Relaxed structures: Fm-3m Al(111) on P63/mmc Ho(0001)

21 cells of Al(111) on 13 of Ho(0001), with [14-5] along [7-5-20]; the film is strained by +0.5% and +0.5% in the plane and −0.3% along its normal. The learned potential PET-MAD placed the film on the substrate, for up to three pairs of terminations. DFT then relaxed up to 6 Å on each side of the interface, with the rest of the substrate held and the rest of the film rigid, and the same atoms of each slab alone.

The interface (Al126Ho65), relaxed in r2SCAN+rVV10:
191
Lattice="-3.5947 12.4524 0 -8.9868 -9.3393 0 0 0 40.32" pbc="T T F"
Ho -8.986 -5.202 7.409
Ho -5.392 -5.202 7.409
Ho -10.784 -2.088 7.409
Ho -7.189 -2.088 7.409
Ho -3.594 -2.088 7.409
Ho -8.986 1.025 7.409
Ho -5.392 1.025 7.409
Ho -1.797 1.025 7.409
Ho -10.784 4.138 7.409
Ho -7.189 4.138 7.409
Ho -3.594 4.138 7.409
Ho -5.392 7.251 7.409
Ho -3.594 10.364 7.409
Ho -8.986 -7.267 10.166
Ho -7.189 -4.154 10.166
Ho -8.986 -1.041 10.166
Ho -5.391 -1.041 10.166
Ho -1.797 -1.041 10.166
Ho -10.784 2.072 10.166
Ho -7.189 2.072 10.166
Ho -3.594 2.073 10.166
Ho -8.986 5.186 10.166
Ho -5.391 5.186 10.166
Ho -1.797 5.186 10.166
Ho -7.189 8.299 10.166
Ho -3.594 8.299 10.166
Ho -8.987 -5.189 13.039
Ho -5.392 -5.189 13.039
Ho -10.784 -2.075 13.039
Ho -7.189 -2.075 13.039
Ho -3.595 -2.075 13.039
Ho -8.987 1.038 13.039
Ho -5.392 1.038 13.039
Ho -1.797 1.038 13.039
Ho -10.784 4.151 13.039
Ho -7.189 4.151 13.039
Ho -3.595 4.151 13.039
Ho -5.392 7.264 13.039
Ho -3.595 10.377 13.039
Ho -8.969 -7.266 15.781
Ho -7.187 -4.123 15.829
Ho -1.774 -1.056 15.792
Ho -3.605 2.059 15.805
Ho -8.974 5.195 15.79
Ho -5.39 5.177 15.78
Ho -1.799 5.199 15.811
Ho -7.178 8.302 15.781
Ho -3.566 8.299 15.814
Ho -8.969 -1.031 15.92
Ho -5.396 -1.049 15.866
Ho -10.74 2.061 15.86
Ho -7.189 2.051 15.873
Ho -1.763 1.044 18.527
Ho -5.396 7.256 18.547
Ho -9.009 -5.244 18.561
Ho -5.375 -5.197 18.573
Ho -3.523 -2.086 18.605
Ho -3.59 4.134 18.585
Ho -10.789 4.203 18.584
Ho -7.179 4.216 18.576
Ho -3.614 10.406 18.617
Ho -10.842 -2.127 18.677
Ho -5.299 1.053 18.684
Ho -7.161 -2.152 18.771
Ho -8.983 1.103 18.819
Al -7.014 8.079 21.047
Al -7.734 -6.573 21.126
Al -0.191 0.311 21.083
Al -3.178 0.387 21.134
Al -1.593 2.881 21.063
Al -5.623 5.444 21.053
Al -8.496 5.602 21.108
Al -3.993 7.997 21.111
Al -6.303 -4.177 21.222
Al -9.041 -3.946 21.228
Al -4.417 2.875 21.201
Al -2.798 5.457 21.192
Al -5.382 10.428 21.174
Al -4.788 -1.88 21.276
Al -11.415 0.953 21.316
Al -7.181 2.963 21.25
Al -9.925 3.22 21.262
Al -10.203 -1.483 21.455
Al -5.996 0.534 21.472
Al -7.515 -1.693 21.604
Al -8.7 0.75 21.659
Al -5.588 7.164 23.431
Al -9.183 -7.365 23.457
Al -7.636 -4.998 23.522
Al -3.257 -2.802 23.506
Al -1.721 -0.409 23.481
Al -3.005 2.107 23.485
Al -11.498 2.592 23.542
Al -1.498 4.48 23.501
Al -4.312 4.654 23.491
Al -7.1 4.817 23.493
Al -9.931 4.969 23.503
Al -8.379 7.302 23.479
Al -4.064 9.524 23.531
Al -6.049 -2.667 23.64
Al -4.506 -0.282 23.588
Al -5.822 2.297 23.596
Al -2.814 7.016 23.572
Al -8.96 -2.506 23.671
Al -7.344 -0.105 23.744
Al -10.256 0.057 23.695
Al -8.648 2.491 23.656
Al -6.274 -5.867 25.879
Al -9.098 -5.719 25.879
Al -4.733 -3.495 25.879
Al -7.558 -3.347 25.879
Al -10.382 -3.199 25.879
Al -3.193 -1.123 25.879
Al -6.017 -0.975 25.879
Al -8.842 -0.827 25.879
Al -1.652 1.248 25.879
Al -4.477 1.397 25.879
Al -7.301 1.545 25.879
Al -10.125 1.693 25.879
Al -2.936 3.769 25.879
Al -5.76 3.917 25.879
Al -8.585 4.065 25.879
Al -11.409 4.213 25.879
Al -4.22 6.289 25.879
Al -7.044 6.437 25.879
Al -2.679 8.661 25.879
Al -5.504 8.809 25.879
Al -3.963 11.181 25.879
Al -7.729 -6.608 28.169
Al -6.188 -4.237 28.169
Al -9.013 -4.088 28.169
Al -4.648 -1.865 28.169
Al -7.472 -1.716 28.169
Al -10.297 -1.568 28.169
Al -0.283 0.359 28.169
Al -3.107 0.507 28.169
Al -5.932 0.655 28.169
Al -8.756 0.804 28.169
Al -11.58 0.952 28.169
Al -1.567 2.879 28.169
Al -4.391 3.027 28.169
Al -7.215 3.176 28.169
Al -10.04 3.324 28.169
Al -2.85 5.399 28.169
Al -5.675 5.547 28.169
Al -8.499 5.696 28.169
Al -4.134 7.919 28.169
Al -6.959 8.068 28.169
Al -5.418 10.44 28.169
Al -9.183 -7.353 30.455
Al -7.642 -4.981 30.455
Al -3.277 -2.758 30.455
Al -6.102 -2.61 30.455
Al -8.926 -2.461 30.455
Al -1.737 -0.386 30.455
Al -4.561 -0.238 30.455
Al -7.385 -0.089 30.455
Al -10.21 0.059 30.455
Al -3.02 2.134 30.455
Al -5.845 2.282 30.455
Al -8.669 2.431 30.455
Al -11.494 2.579 30.455
Al -1.48 4.506 30.455
Al -4.304 4.654 30.455
Al -7.129 4.803 30.455
Al -9.953 4.951 30.455
Al -2.764 7.026 30.455
Al -5.588 7.174 30.455
Al -8.412 7.323 30.455
Al -4.048 9.546 30.455
Al -6.276 -5.875 32.766
Al -9.101 -5.727 32.766
Al -4.736 -3.503 32.766
Al -7.56 -3.355 32.766
Al -10.385 -3.207 32.766
Al -3.195 -1.132 32.766
Al -6.02 -0.983 32.766
Al -8.844 -0.835 32.766
Al -1.655 1.24 32.766
Al -4.479 1.389 32.766
Al -7.303 1.537 32.766
Al -10.128 1.685 32.766
Al -2.938 3.761 32.766
Al -5.763 3.909 32.766
Al -8.587 4.057 32.766
Al -11.412 4.205 32.766
Al -4.222 6.281 32.766
Al -7.047 6.429 32.766
Al -2.682 8.653 32.766
Al -5.506 8.801 32.766
Al -3.966 11.173 32.766

The strained slab of Fm-3m Al(111) alone (Al126), relaxed in r2SCAN+rVV10:
126
Lattice="-3.5947 12.4524 0 -8.9868 -9.3393 0 0 0 25.6" pbc="T T F"
Al -7.716 -6.626 7.058
Al -6.176 -4.254 7.058
Al -9 -4.106 7.058
Al -4.635 -1.883 7.058
Al -7.459 -1.734 7.058
Al -10.284 -1.586 7.058
Al -0.27 0.341 7.058
Al -3.094 0.489 7.058
Al -5.919 0.638 7.058
Al -8.743 0.786 7.058
Al -11.568 0.934 7.058
Al -1.554 2.861 7.058
Al -4.378 3.009 7.058
Al -7.203 3.158 7.058
Al -10.027 3.306 7.058
Al -2.838 5.381 7.058
Al -5.662 5.53 7.058
Al -8.486 5.678 7.058
Al -4.122 7.901 7.058
Al -6.946 8.05 7.058
Al -5.405 10.422 7.058
Al -9.171 -7.369 9.369
Al -7.63 -4.998 9.369
Al -3.265 -2.774 9.369
Al -6.089 -2.626 9.369
Al -8.914 -2.477 9.369
Al -1.725 -0.402 9.369
Al -4.549 -0.254 9.369
Al -7.373 -0.106 9.369
Al -10.198 0.043 9.369
Al -3.008 2.118 9.369
Al -5.833 2.266 9.369
Al -8.657 2.415 9.369
Al -11.482 2.563 9.369
Al -1.468 4.49 9.369
Al -4.292 4.638 9.369
Al -7.117 4.786 9.369
Al -9.941 4.935 9.369
Al -2.752 7.01 9.369
Al -5.576 7.158 9.369
Al -8.4 7.307 9.369
Al -4.035 9.53 9.369
Al -6.264 -5.887 11.655
Al -9.089 -5.739 11.655
Al -4.724 -3.515 11.655
Al -7.548 -3.367 11.655
Al -10.372 -3.219 11.655
Al -3.183 -1.143 11.655
Al -6.007 -0.995 11.655
Al -8.832 -0.847 11.655
Al -1.642 1.229 11.655
Al -4.467 1.377 11.655
Al -7.291 1.525 11.655
Al -10.116 1.673 11.655
Al -2.926 3.749 11.655
Al -5.751 3.897 11.655
Al -8.575 4.045 11.655
Al -11.399 4.194 11.655
Al -4.21 6.269 11.655
Al -7.035 6.417 11.655
Al -2.67 8.641 11.655
Al -5.494 8.789 11.655
Al -3.953 11.161 11.655
Al -7.719 -6.628 13.945
Al -6.179 -4.256 13.945
Al -9.003 -4.108 13.945
Al -4.638 -1.884 13.945
Al -7.462 -1.736 13.945
Al -10.287 -1.588 13.945
Al -0.273 0.339 13.945
Al -3.097 0.487 13.945
Al -5.922 0.636 13.945
Al -8.746 0.784 13.945
Al -11.571 0.932 13.945
Al -1.557 2.859 13.945
Al -4.381 3.008 13.945
Al -7.206 3.156 13.945
Al -10.03 3.304 13.945
Al -2.841 5.38 13.945
Al -5.665 5.528 13.945
Al -8.489 5.676 13.945
Al -4.125 7.9 13.945
Al -6.949 8.048 13.945
Al -5.408 10.42 13.945
Al -9.173 -7.373 16.232
Al -7.632 -5.001 16.232
Al -3.267 -2.778 16.232
Al -6.092 -2.629 16.232
Al -8.916 -2.481 16.232
Al -1.727 -0.406 16.232
Al -4.551 -0.257 16.232
Al -7.376 -0.109 16.232
Al -10.2 0.039 16.232
Al -3.011 2.114 16.232
Al -5.835 2.263 16.232
Al -8.659 2.411 16.232
Al -11.484 2.559 16.232
Al -1.47 4.486 16.232
Al -4.294 4.635 16.232
Al -7.119 4.783 16.232
Al -9.943 4.931 16.232
Al -2.754 7.006 16.232
Al -5.578 7.155 16.232
Al -8.403 7.303 16.232
Al -4.038 9.527 16.232
Al -6.267 -5.895 18.542
Al -9.091 -5.747 18.542
Al -4.726 -3.523 18.542
Al -7.55 -3.375 18.542
Al -10.375 -3.227 18.542
Al -3.185 -1.151 18.542
Al -6.01 -1.003 18.542
Al -8.834 -0.855 18.542
Al -1.645 1.221 18.542
Al -4.469 1.369 18.542
Al -7.294 1.517 18.542
Al -10.118 1.665 18.542
Al -2.929 3.741 18.542
Al -5.753 3.889 18.542
Al -8.578 4.037 18.542
Al -11.402 4.185 18.542
Al -4.213 6.261 18.542
Al -7.037 6.409 18.542
Al -2.672 8.633 18.542
Al -5.496 8.781 18.542
Al -3.956 11.153 18.542
